Relaxed structures: amorphous Fe70Co20Zr10

A learned potential made each cell by melting and quenching, and DFT then relaxed it at 0 K.

A cell of the glass, with its volume free (20 Co, 70 Fe and 10 Zr atoms), relaxed in r2SCAN:
100
Lattice="10.8679 0 0 0 10.8679 0 0 0 10.8679" pbc="T T T"
Co 1.241 7.583 0.217
Fe 9.481 1.794 0.297
Co 2.622 3.377 0.265
Co 10.122 5.816 0.578
Zr 5.609 6.747 0.619
Fe 2.672 9.982 0.591
Fe 9.93 8.351 0.836
Co 0.246 3.549 0.948
Fe 5.158 9.528 0.944
Fe 1.288 1.293 0.962
Fe 6.719 2.394 0.962
Fe 7.488 8.924 0.985
Zr 4.171 1.301 1.458
Fe 8.838 3.871 1.469
Co 3.071 7.69 1.616
Fe 9.171 10.722 1.567
Fe 1.671 5.518 1.929
Fe 4.104 4.312 2.033
Co 6.46 4.46 2.176
Zr 8.176 6.433 2.232
Fe 1.897 3.154 2.581
Zr 0.77 9.657 2.582
Fe 6.906 10.83 2.622
Fe 10.821 7.039 2.677
Fe 8.319 2.064 2.845
Fe 10.737 1.69 2.9
Fe 3.679 9.469 2.929
Fe 6.068 8.53 2.977
Co 8.893 8.757 3.115
Fe 6 2.365 3.28
Fe 10.313 4.402 3.254
Fe 4.456 6.595 3.262
Fe 2.254 0.827 3.385
Co 2.277 7.495 3.817
Fe 9.162 0.027 4.038
Fe 3.753 2.709 3.966
Fe 4.945 0.21 4.159
Fe 7.955 4.316 4.194
Fe 5.424 4.525 4.334
Fe 2.886 4.988 4.268
Co 6.608 6.692 4.484
Fe 9.234 6.679 4.58
Fe 0.674 5.829 4.711
Fe 9.513 2.395 4.949
Co 0.163 8.418 4.905
Fe 7.186 1.237 5.001
Fe 1.17 3.049 4.971
Fe 4.724 8.413 5.078
Fe 2.629 9.555 5.122
Zr 7.68 9.117 5.472
Zr 0.463 0.327 5.554
Fe 3.144 1.169 5.596
Co 5.345 2.367 5.811
Fe 9.781 4.659 5.858
Fe 2.267 7.003 6.08
Fe 3.361 3.661 6.289
Zr 4.822 5.886 6.407
Fe 7.784 6.146 6.403
Fe 5.068 10.488 6.503
Fe 8.765 0.681 6.639
Fe 10.25 7.083 6.726
Zr 7.732 3.458 7.004
Fe 1.118 8.828 7.105
Co 10.337 2.594 7.226
Co 1.805 2.189 7.373
Zr 0.971 4.783 7.406
Fe 5.944 8.109 7.402
Fe 2.605 10.713 7.44
Fe 3.608 8.465 7.456
Fe 9.815 9.589 7.678
Fe 4.081 1.777 7.785
Fe 6.455 1.296 7.85
Fe 8.262 7.848 8.036
Co 7.346 10.099 8.041
Co 5.355 3.813 8.129
Fe 0.392 0.475 8.322
Co 9.22 5.67 8.488
Fe 6.749 5.834 8.692
Fe 2.08 6.876 8.691
Fe 8.995 1.211 8.918
Fe 3.086 3.909 8.928
Fe 4.409 6.263 8.904
Fe 10.622 7.653 9.211
Fe 1.825 9.403 9.316
Zr 4.682 10.361 9.251
Co 0.693 2.538 9.54
Fe 7.263 2.789 9.601
Fe 2.549 1.151 9.73
Fe 9.611 3.758 9.695
Co 6.494 8.488 9.694
Co 4.956 2.056 9.929
Co 8.833 9.519 9.913
Fe 0.976 5.078 10.115
Fe 3.677 8.117 10.183
Fe 8.327 7.08 10.356
Fe 7.113 0.282 10.524
Fe 5.193 4.241 10.53
Fe 0.058 10.496 10.582
Fe 7.601 4.861 10.697
Fe 3.153 5.744 10.856

A cell of the glass, with its volume free (20 Co, 70 Fe and 10 Zr atoms), relaxed in r2SCAN:
100
Lattice="10.8698 0 0 0 10.8698 0 0 0 10.8698" pbc="T T T"
Fe 10.048 0.196 0.153
Fe 8.344 6.256 0.273
Fe 1.543 1.398 0.533
Fe 3.126 5.519 0.509
Fe 7.547 10.465 0.543
Fe 5.804 1.713 0.577
Zr 0.265 6.256 0.657
Fe 9.209 8.558 0.837
Co 3.344 2.762 0.907
Co 1.034 3.754 1.314
Co 5.064 4.21 1.441
Fe 2.301 8.097 1.354
Fe 3.797 0.524 1.478
Co 8.451 1.832 1.514
Zr 6.599 8.078 1.526
Fe 9.155 4.142 1.588
Co 0.907 10.434 1.632
Fe 6.901 5.408 1.953
Co 4.226 9.191 2.02
Fe 10.687 1.885 2.248
Co 9.34 10.691 2.474
Fe 6.866 3.081 2.581
Fe 4.437 6.584 2.555
Fe 9.005 6.587 2.615
Fe 2.988 4.213 2.747
Co 1.856 6.264 2.731
Zr 6.573 0.315 2.939
Fe 2.118 1.753 3.012
Fe 4.635 2.324 2.98
Zr 0.128 8.469 3.083
Fe 2.464 10.156 3.3
Zr 0.095 4.485 3.646
Fe 8.23 8.81 3.553
Fe 8.899 2.324 3.899
Fe 6.897 6.773 3.948
Fe 5.329 4.707 3.997
Fe 8.045 4.657 3.966
Fe 5.466 8.87 3.958
Co 0.228 0.143 4.092
Fe 2.994 8.017 4.162
Fe 4.369 0.34 4.387
Fe 8.777 0.041 4.838
Fe 2.945 5.559 4.752
Fe 0.822 6.858 4.905
Zr 3.222 2.93 5.211
Fe 9.24 6.522 5.209
Fe 0.28 2.261 5.299
Fe 4.968 6.942 5.296
Fe 2.234 0.429 5.471
Zr 6.44 2.707 5.588
Co 1.349 9.156 5.595
Fe 9.83 8.892 5.674
Fe 7.065 8.358 5.801
Fe 6.428 10.758 5.757
Fe 9.193 3.87 5.858
Fe 0.585 4.958 6.249
Fe 4.313 9.259 6.165
Fe 7.137 5.564 6.279
Co 8.726 1.681 6.502
Fe 4.658 4.961 6.511
Fe 0.02 0.329 6.658
Fe 4.243 0.647 6.998
Zr 2.767 7.142 6.98
Fe 0.037 7.372 7.182
Fe 8.431 10.235 7.17
Co 2.451 4.389 7.306
Fe 2.004 1.87 7.416
Fe 9.51 5.475 7.568
Co 8.41 7.826 7.606
Fe 4.215 2.916 7.847
Co 10.755 2.986 7.752
Fe 5.671 7.06 7.763
Fe 2.229 10.097 7.768
Co 6.3 9.505 7.915
Fe 8.371 3.399 8.3
Fe 6.093 4.297 8.296
Fe 10.738 9.492 8.347
Fe 9.542 1.046 8.586
Zr 6.39 1.212 8.58
Co 0.889 5.747 8.643
Fe 4.181 8.99 8.725
Fe 7.66 5.855 8.932
Fe 3.869 5.566 8.959
Fe 0.934 0.769 9.226
Fe 9.787 7.339 9.436
Co 8.632 9.724 9.494
Fe 3.553 1.099 9.58
Fe 2.004 7.595 9.614
Zr 1.869 3.531 9.698
Fe 6.943 8.119 9.736
Co 9.817 4.734 9.844
Fe 4.74 3.492 10.095
Co 8.128 1.597 10.247
Fe 10.226 2.612 10.553
Fe 5.773 5.856 10.566
Co 0.404 9.017 10.635
Fe 2.697 9.9 10.6
Fe 7.28 3.808 10.7
Fe 5.253 10.158 10.705
Fe 4.269 7.711 10.792

A cell of the glass, with its volume free (20 Co, 70 Fe and 10 Zr atoms), relaxed in r2SCAN:
100
Lattice="10.8744 0 0 0 10.8744 0 0 0 10.8744" pbc="T T T"
Fe 4.615 8.384 0.013
Fe 2.579 9.917 0.304
Co 0.986 0.881 0.449
Zr 4.356 5.544 0.479
Co 2.369 7.348 0.71
Fe 7.164 5.387 0.78
Co 6.749 9.749 0.752
Fe 1.36 5.136 0.911
Fe 9.704 5.251 0.944
Fe 0.221 9.256 0.878
Fe 8.799 7.567 1.037
Fe 10.386 2.775 1.117
Fe 6.002 3.147 1.175
Fe 3.306 1.217 1.266
Fe 6.454 7.51 1.845
Co 8.721 9.871 1.805
Fe 8.079 1.39 1.918
Fe 3.198 3.649 1.938
Fe 5.662 0.76 1.964
Fe 4.338 9.559 1.976
Fe 8.29 3.832 2.233
Fe 0.143 7.083 2.215
Fe 10.423 0.573 2.28
Co 4.353 7.241 2.619
Fe 2.176 8.575 2.67
Co 1.879 10.841 2.728
Fe 1.374 2.299 2.77
Co 8.316 6.147 2.847
Fe 5.632 4.941 2.943
Fe 2.55 5.854 2.925
Co 4.427 2.301 3.376
Zr 0.046 4.654 3.384
Fe 10.74 9.283 3.433
Fe 6.329 9.41 3.402
Co 8.469 8.384 3.523
Fe 6.726 2.663 3.573
Fe 9.493 2.392 3.886
Fe 4.132 10.798 3.95
Fe 8.715 0.099 4.204
Co 6.446 0.548 4.408
Fe 2.974 3.81 4.424
Fe 1.178 7.345 4.403
Co 7.888 4.598 4.487
Fe 3.893 8.449 4.546
Co 0.259 0.673 4.579
Fe 2.537 1.38 4.851
Zr 6.165 6.879 4.85
Fe 1.916 9.755 5.093
Fe 0.795 2.848 5.347
Fe 5.444 4.083 5.273
Fe 3.409 6.024 5.329
Zr 9.506 6.77 5.321
Co 5.045 1.71 5.742
Fe 7.618 9.108 5.679
Fe 7.593 2.61 5.862
Fe 9.669 4.078 5.91
Co 1.184 5.168 5.884
Fe 5.445 9.819 6.144
Zr 10.261 9.638 6.164
Co 7.505 0.397 6.598
Fe 9.707 1.637 6.563
Fe 3.424 0.085 6.672
Fe 1.425 7.436 6.673
Fe 7.489 5.186 6.854
Fe 3.786 7.852 6.911
Zr 3.192 3.036 7.111
Fe 1.106 1.01 7.243
Fe 4.949 5.476 7.171
Fe 6.2 7.632 7.485
Co 1.765 9.6 7.536
Fe 6.043 3.212 7.589
Fe 10.401 5.763 7.592
Fe 8.526 7.981 7.628
Fe 0.501 3.494 7.687
Fe 5.227 0.971 8.112
Co 8.883 3.688 8.134
Fe 9.422 10.698 8.341
Fe 7.812 1.707 8.527
Fe 10.757 8.103 8.455
Zr 2.066 5.759 8.645
Fe 4.206 9.511 8.602
Zr 6.875 9.836 8.893
Fe 4.502 6.92 9.037
Co 4.233 4.368 9.089
Fe 2.814 0.651 9.176
Fe 10.385 1.942 9.229
Zr 8.624 6.068 9.434
Fe 2.215 8.304 9.454
Fe 0.581 10.335 9.514
Fe 6.472 4.254 9.631
Co 10.672 4.416 9.836
Fe 4.628 2.291 10.13
Fe 9.158 8.957 10.067
Zr 1.989 3.014 10.28
Fe 6.665 7.428 10.259
Fe 0.153 6.979 10.548
Fe 6.771 1.274 10.608
Fe 8.435 3.229 10.625
Co 4.743 10.809 10.559
Fe 9.218 0.513 10.768

A cell of the glass, with its volume free (20 Co, 70 Fe and 10 Zr atoms), relaxed in r2SCAN:
100
Lattice="10.8805 0 0 0 10.8805 0 0 0 10.8805" pbc="T T T"
Fe 0.664 0.524 0.344
Fe 7.256 1.756 0.348
Co -0.001 4.571 0.376
Zr 6.449 9.782 0.553
Co 9.099 10.753 0.642
Co 1.935 9.382 0.674
Fe 0.708 6.911 1.083
Zr 3.573 7.155 1.145
Fe 5.272 1.245 1.596
Fe 2.487 4.584 1.599
Co 5.581 5.339 1.572
Fe 2.92 2.017 1.711
Zr 8.479 5.869 1.654
Fe 0.683 2.67 1.908
Co 9.249 3.139 1.967
Fe 6.932 3.401 1.953
Fe 3.838 10.087 2.041
Fe 10.669 9.581 2.053
Fe 8.322 8.909 2.213
Co 1.698 0.148 2.499
Fe 7.78 0.805 2.483
Fe 6.067 7.45 2.454
Fe 4.579 3.498 2.604
Fe 0.191 4.97 2.666
Fe 10.143 0.917 2.928
Fe 1.89 8.63 2.861
Co 2.095 6.226 3.389
Zr 10.418 7.436 3.611
Fe 3.87 1.304 3.747
Co 6.203 2.018 3.831
Fe 4.304 5.608 3.836
Fe 3.98 8.06 3.828
Zr 5.952 9.956 3.773
Fe 2.317 3.628 3.904
Co 6.583 4.785 4.013
Fe 7.873 7.27 4.046
Fe 8.336 2.915 4.133
Co 10.699 3.195 4.122
Co 9.182 5.162 4.261
Fe 1.381 1.393 4.408
Co 8.893 9.69 4.396
Fe 0.385 10.002 4.594
Fe 2.912 10.243 4.852
Fe 4.717 3.273 5.027
Fe 5.872 7.272 5.066
Co 1.949 7.875 5.083
Fe 7.689 0.74 5.236
Fe 0.706 5.302 5.166
Fe 9.976 1.301 5.365
Fe 5.157 0.865 5.746
Fe 10.718 8.077 6.046
Co 2.955 1.968 6.089
Co 9.582 3.769 6.197
Fe 3.019 4.465 6.161
Fe 5.432 5.116 6.223
Co 7.717 5.513 6.222
Fe 3.693 6.803 6.181
Fe 4.523 9.034 6.234
Fe 6.837 9.55 6.335
Fe 7.14 3.051 6.392
Fe 8.369 7.788 6.384
Fe 0.893 2.988 6.455
Fe 0.788 0.175 6.792
Fe 9.24 10.221 6.792
Co 9.921 5.997 6.967
Fe 1.953 8.903 7.139
Fe 6.697 0.756 7.521
Fe 6.04 7.24 7.487
Fe 9.348 1.8 7.631
Fe 4.898 2.892 7.577
Zr 1.48 6.158 7.651
Zr 3.58 0.167 7.851
Fe 10.442 8.335 8.296
Fe 2.641 3.407 8.435
Fe 8.794 4.248 8.367
Fe 6.412 4.785 8.37
Fe 4.079 5.431 8.37
Fe 3.788 7.962 8.503
Fe 8.026 8.908 8.644
Fe 5.747 9.505 8.639
Fe 1.057 1.573 8.747
Co 0.246 3.954 8.658
Fe 8.228 6.544 8.653
Fe 7.101 2.598 8.979
Fe 10.169 10.753 9.075
Fe 1.558 10.045 9.234
Fe 7.893 0.275 9.474
Fe 5.434 0.883 9.732
Fe 10.372 6.26 9.765
Fe 1.755 7.728 9.809
Fe 2.104 5.299 10.167
Zr 5.99 6.802 10.186
Zr 9.716 2.397 10.32
Fe 3.955 9.472 10.368
Fe 3.066 0.878 10.519
Co 1.728 2.931 10.62
Zr 4.746 3.554 10.58
Co 7.672 4.323 10.577
Fe 10.589 8.892 10.636
Fe 8.459 7.875 10.768
